Relaxed structures: Im-3m Fe(110) on F-43m AlAs(110)

4 cells of Fe(110) on 1 of AlAs(110), with [1-10] along [1-10]; the film is strained by −0.8% and −0.8% in the plane and +0.8% along its normal. The learned potential PET-MAD placed the film on the substrate, for up to three pairs of terminations. DFT then relaxed up to 6 Å on each side of the interface, with the rest of the substrate held and the rest of the film rigid, and the same atoms of each slab alone.

The interface (Al9As9Fe24), relaxed in r2SCAN+rVV10:
42
Lattice="4.0073 0 0 0 5.6672 0 0 0 43.2" pbc="T T F"
As 2 4.08 7.342
Al 4.004 5.238 8.021
Al 2.004 2.849 9.464
As 4.007 1.425 9.577
As 2.005 4.222 11.541
Al 0.002 5.653 11.58
As 0 1.417 13.563
Al 2.004 2.834 13.563
Al 0 0 15.567
As 2.004 4.25 15.567
As 0 1.417 17.57
Al 2.004 2.834 17.57
As 2.001 4.251 19.584
Al 4.005 5.663 19.573
As 4.003 1.425 21.565
Al 2 2.83 21.585
Al 4.002 0.202 23.668
As 1.998 4.156 23.661
Fe 1.996 0.048 25.609
Fe 1.998 2.739 25.636
Fe 3.997 4.159 25.599
Fe 3.995 1.413 25.782
Fe 1.992 1.396 27.705
Fe 3.998 2.829 27.707
Fe 1.993 4.236 27.675
Fe 3.998 5.629 27.707
Fe 3.997 1.399 29.735
Fe 1.993 2.817 29.735
Fe 3.997 4.235 29.735
Fe 1.993 5.647 29.735
Fe 1.993 1.399 31.773
Fe 3.997 2.815 31.773
Fe 1.993 4.232 31.773
Fe 3.997 5.649 31.773
Fe 3.997 1.399 33.809
Fe 1.993 2.815 33.809
Fe 3.997 4.232 33.809
Fe 1.993 5.649 33.809
Fe 1.993 1.399 35.844
Fe 3.997 2.815 35.844
Fe 1.993 4.232 35.844
Fe 3.997 5.649 35.844

The strained slab of Im-3m Fe(110) alone (Fe24), relaxed in r2SCAN+rVV10:
24
Lattice="4.0073 0 0 0 5.6672 0 0 0 24" pbc="T T F"
Fe 3.996 1.399 6.921
Fe 1.992 2.816 6.921
Fe 3.996 4.233 6.921
Fe 1.992 5.65 6.921
Fe 1.992 1.399 8.939
Fe 3.996 2.816 8.939
Fe 1.992 4.233 8.939
Fe 3.996 5.65 8.939
Fe 3.996 1.399 10.976
Fe 1.992 2.816 10.976
Fe 3.996 4.233 10.976
Fe 1.992 5.65 10.976
Fe 1.992 1.399 13.018
Fe 3.996 2.816 13.018
Fe 1.992 4.233 13.018
Fe 3.996 5.65 13.018
Fe 3.996 1.399 15.053
Fe 1.992 2.816 15.053
Fe 3.996 4.233 15.053
Fe 1.992 5.65 15.053
Fe 1.992 1.399 17.088
Fe 3.996 2.816 17.088
Fe 1.992 4.233 17.088
Fe 3.996 5.65 17.088
